Relaxed structures: Fm-3m Al(110) on Pnma BaH2(001)

10 cells of Al(110) on 4 of BaH2(001), with [001] along [1-10]; the film is strained by +2.4% and −2.7% in the plane and +0.7% along its normal. The learned potential PET-MAD placed the film on the substrate, for up to three pairs of terminations. DFT then relaxed up to 6 Å on each side of the interface, with the rest of the substrate held and the rest of the film rigid, and the same atoms of each slab alone.

The interface (Al90Ba40H80), relaxed in r2SCAN+rVV10:
210
Lattice="4.1273 6.7464 0 -12.382 6.7464 0 0 0 44.8" pbc="T T F"
H -11.336 6.551 6.904
H -7.209 6.551 6.904
H -3.082 6.551 6.904
H 1.046 6.551 6.904
Ba -9.281 5.079 7.127
Ba -5.153 5.079 7.127
Ba -1.026 5.079 7.127
Ba 3.101 5.079 7.127
H -1.029 2.511 7.33
H -9.284 9.258 7.33
H -5.156 9.258 7.33
H -1.029 9.258 7.33
H -7.22 4.31 8.489
H -3.093 4.31 8.489
H 1.034 4.31 8.489
H -7.22 11.056 8.489
Ba -3.093 1.731 8.783
Ba 1.034 1.731 8.783
Ba -7.221 8.478 8.783
Ba -3.093 8.478 8.783
H -9.29 6.496 9.389
H -5.162 6.496 9.389
H -1.035 6.496 9.389
H 3.092 6.496 9.389
H -5.162 3.169 10.431
H -1.035 3.169 10.431
H -9.289 9.916 10.431
H -5.162 9.916 10.431
Ba -7.222 5.122 10.954
Ba -3.094 5.122 10.954
Ba 1.033 5.122 10.954
Ba -7.222 11.869 10.954
H -11.351 7.72 11.297
H -7.223 7.721 11.297
H -3.096 7.721 11.297
H 1.031 7.721 11.297
H -9.287 5.764 12.377
H -5.159 5.764 12.377
H -1.032 5.764 12.377
H 3.096 5.764 12.377
Ba -1.032 1.619 12.721
Ba -9.287 8.365 12.721
Ba -5.159 8.365 12.721
Ba -1.032 8.365 12.721
H -3.095 3.572 13.254
H 1.032 3.572 13.254
H -7.223 10.318 13.254
H -3.095 10.318 13.254
H -11.35 6.945 14.315
H -7.223 6.945 14.315
H -3.095 6.945 14.315
H 1.032 6.945 14.315
Ba -5.159 4.992 14.848
Ba -1.032 4.992 14.848
Ba -9.287 11.739 14.848
Ba -5.159 11.739 14.848
H -1.032 2.391 15.192
H -9.287 9.137 15.192
H -5.159 9.137 15.192
H -1.032 9.137 15.192
H -7.223 4.355 16.29
H -3.095 4.355 16.29
H 1.032 4.355 16.29
H -7.223 11.102 16.29
Ba -3.095 1.754 16.634
Ba 1.032 1.754 16.634
Ba -7.223 8.501 16.634
Ba -3.095 8.501 16.634
H -9.287 6.548 17.167
H -5.159 6.548 17.167
H -1.032 6.548 17.167
H 3.095 6.548 17.167
H -5.159 3.174 18.229
H -1.032 3.174 18.229
H -9.287 9.921 18.229
H -5.159 9.921 18.229
Ba -7.223 5.127 18.762
Ba -3.095 5.127 18.762
Ba 1.032 5.127 18.762
Ba -7.223 11.874 18.762
H -11.35 7.729 19.106
H -7.223 7.729 19.106
H -3.095 7.729 19.106
H 1.032 7.729 19.106
H -9.267 5.695 20.181
H -5.141 5.714 20.223
H 3.098 5.664 20.215
H -1.065 5.771 20.167
Ba -9.281 8.323 20.47
Ba -5.171 8.349 20.479
Ba -1.014 8.388 20.455
Ba -1.07 1.535 20.694
H -7.215 10.283 20.989
H -3.092 3.697 21.068
H 0.969 3.501 21.384
H -3.032 10.326 21.371
H 0.852 6.77 21.805
H -7.099 6.775 21.939
H -11.185 6.866 21.953
H -3.104 7.018 22.053
Ba -1.176 5.15 22.628
Ba -4.968 5.108 22.727
Ba -9.166 11.645 22.693
Ba -5.199 11.736 22.654
H -0.824 9.254 22.838
H -9.274 9.006 22.914
H -5.177 9.159 22.884
H -1.338 2.766 23.05
H -0.963 0.526 23.32
H -7.149 10.77 23.875
Ba 0.88 2.071 24.07
Ba -2.99 8.998 24.091
Ba 0.947 7.979 24.203
Ba -7.234 8.222 24.209
H -6.763 4.901 24.64
H 0.727 5.123 24.589
H -1.713 6.83 24.71
H -3.618 3.795 24.791
H -9.106 6.427 24.828
H -4.781 7.407 24.956
Al -3.882 3.584 26.512
Al -6.467 4.853 26.471
Al 0.615 5.281 26.474
Al -9.106 6.115 26.543
Al -1.896 6.703 26.506
Al -4.564 7.939 26.668
Al -9.211 10.784 26.676
Al -1.42 2.119 26.85
Al -11.504 7.356 26.951
Al -6.766 9.561 26.988
Al -2.112 9.141 27.709
Al 0.318 7.785 27.802
Al -4.464 10.54 27.9
Al 0.834 3.104 28.046
Al -1.67 4.493 28.005
Al -4.184 5.733 28.032
Al 2.716 6.383 28.017
Al -6.769 7.038 27.979
Al -9.145 8.415 28.037
Al -7.036 11.84 28.186
Al -4.023 3.354 29.423
Al -1.9 6.839 29.424
Al -1.54 2.067 29.525
Al -6.437 4.707 29.452
Al 0.531 5.471 29.476
Al -8.91 6.072 29.535
Al -4.356 8.152 29.463
Al -9.331 10.805 29.507
Al -11.431 7.461 29.596
Al -6.822 9.436 29.606
Al 0.76 3.099 30.91
Al -1.729 4.444 30.888
Al -4.177 5.756 30.887
Al 2.808 6.433 30.905
Al -6.628 7.07 30.907
Al 0.331 7.793 30.903
Al -9.135 8.449 30.917
Al -2.114 9.137 30.91
Al -4.56 10.478 30.912
Al -7.072 11.828 30.957
Al -1.501 2.052 32.361
Al -3.978 3.401 32.361
Al -6.454 4.75 32.361
Al 0.562 5.425 32.361
Al -8.931 6.1 32.361
Al -1.914 6.774 32.361
Al -11.407 7.449 32.361
Al -4.391 8.123 32.361
Al -6.867 9.473 32.361
Al -9.343 10.822 32.361
Al 0.772 3.062 33.803
Al -1.705 4.411 33.803
Al -4.181 5.76 33.803
Al 2.835 6.435 33.803
Al -6.658 7.109 33.803
Al 0.359 7.784 33.803
Al -9.134 8.459 33.803
Al -2.118 9.133 33.803
Al -4.594 10.482 33.803
Al -7.07 11.832 33.803
Al -1.496 2.05 35.184
Al -3.972 3.4 35.184
Al -6.449 4.749 35.184
Al 0.568 5.424 35.184
Al -8.925 6.098 35.184
Al -1.909 6.773 35.184
Al -11.402 7.447 35.184
Al -4.385 8.122 35.184
Al -6.862 9.471 35.184
Al -9.338 10.821 35.184
Al 0.775 3.061 36.656
Al -1.701 4.41 36.656
Al -4.178 5.76 36.656
Al 2.839 6.434 36.656
Al -6.654 7.109 36.656
Al 0.362 7.784 36.656
Al -9.13 8.458 36.656
Al -2.114 9.133 36.656
Al -4.59 10.482 36.656
Al -7.067 11.831 36.656
Al -1.493 2.052 37.988
Al -3.969 3.401 37.988
Al -6.446 4.75 37.988
Al 0.571 5.425 37.988
Al -8.922 6.1 37.988
Al -1.906 6.774 37.988
Al -11.399 7.449 37.988
Al -4.382 8.123 37.988
Al -6.859 9.473 37.988
Al -9.335 10.822 37.988

The strained slab of Fm-3m Al(110) alone (Al90), relaxed in r2SCAN+rVV10:
90
Lattice="4.1273 6.7464 0 -12.382 6.7464 0 0 0 25.6" pbc="T T F"
Al -1.484 2.058 7.127
Al -3.96 3.408 7.127
Al -6.437 4.757 7.127
Al 0.58 5.432 7.127
Al -8.913 6.106 7.127
Al -1.897 6.781 7.127
Al -11.39 7.456 7.127
Al -4.373 8.13 7.127
Al -6.85 9.479 7.127
Al -9.326 10.829 7.127
Al 0.785 3.071 8.461
Al -1.691 4.42 8.461
Al -4.168 5.769 8.461
Al 2.849 6.444 8.461
Al -6.644 7.119 8.461
Al 0.373 7.793 8.461
Al -9.12 8.468 8.461
Al -2.104 9.143 8.461
Al -4.58 10.492 8.461
Al -7.057 11.841 8.461
Al -1.486 2.059 9.93
Al -3.963 3.408 9.93
Al -6.439 4.758 9.93
Al 0.577 5.432 9.93
Al -8.916 6.107 9.93
Al -1.899 6.782 9.93
Al -11.392 7.456 9.93
Al -4.376 8.131 9.93
Al -6.852 9.48 9.93
Al -9.328 10.829 9.93
Al 0.782 3.072 11.335
Al -1.694 4.421 11.335
Al -4.171 5.77 11.335
Al 2.846 6.445 11.335
Al -6.647 7.12 11.335
Al 0.369 7.794 11.335
Al -9.124 8.469 11.335
Al -2.107 9.143 11.335
Al -4.584 10.493 11.335
Al -7.06 11.842 11.335
Al -1.491 2.061 12.793
Al -3.967 3.41 12.793
Al -6.444 4.759 12.793
Al 0.573 5.434 12.793
Al -8.92 6.109 12.793
Al -1.903 6.783 12.793
Al -11.396 7.458 12.793
Al -4.38 8.133 12.793
Al -6.856 9.482 12.793
Al -9.333 10.831 12.793
Al 0.782 3.071 14.235
Al -1.694 4.42 14.235
Al -4.17 5.769 14.235
Al 2.846 6.444 14.235
Al -6.647 7.119 14.235
Al 0.37 7.793 14.235
Al -9.123 8.468 14.235
Al -2.107 9.142 14.235
Al -4.583 10.492 14.235
Al -7.06 11.841 14.235
Al -1.485 2.059 15.617
Al -3.962 3.409 15.617
Al -6.438 4.758 15.617
Al 0.578 5.433 15.617
Al -8.915 6.107 15.617
Al -1.898 6.782 15.617
Al -11.391 7.457 15.617
Al -4.375 8.131 15.617
Al -6.851 9.48 15.617
Al -9.327 10.83 15.617
Al 0.786 3.07 17.088
Al -1.69 4.42 17.088
Al -4.167 5.769 17.088
Al 2.85 6.443 17.088
Al -6.643 7.118 17.088
Al 0.373 7.793 17.088
Al -9.12 8.467 17.088
Al -2.103 9.142 17.088
Al -4.58 10.491 17.088
Al -7.056 11.841 17.088
Al -1.482 2.061 18.421
Al -3.959 3.41 18.421
Al -6.435 4.759 18.421
Al 0.581 5.434 18.421
Al -8.912 6.109 18.421
Al -1.895 6.783 18.421
Al -11.388 7.458 18.421
Al -4.371 8.133 18.421
Al -6.848 9.482 18.421
Al -9.324 10.831 18.421
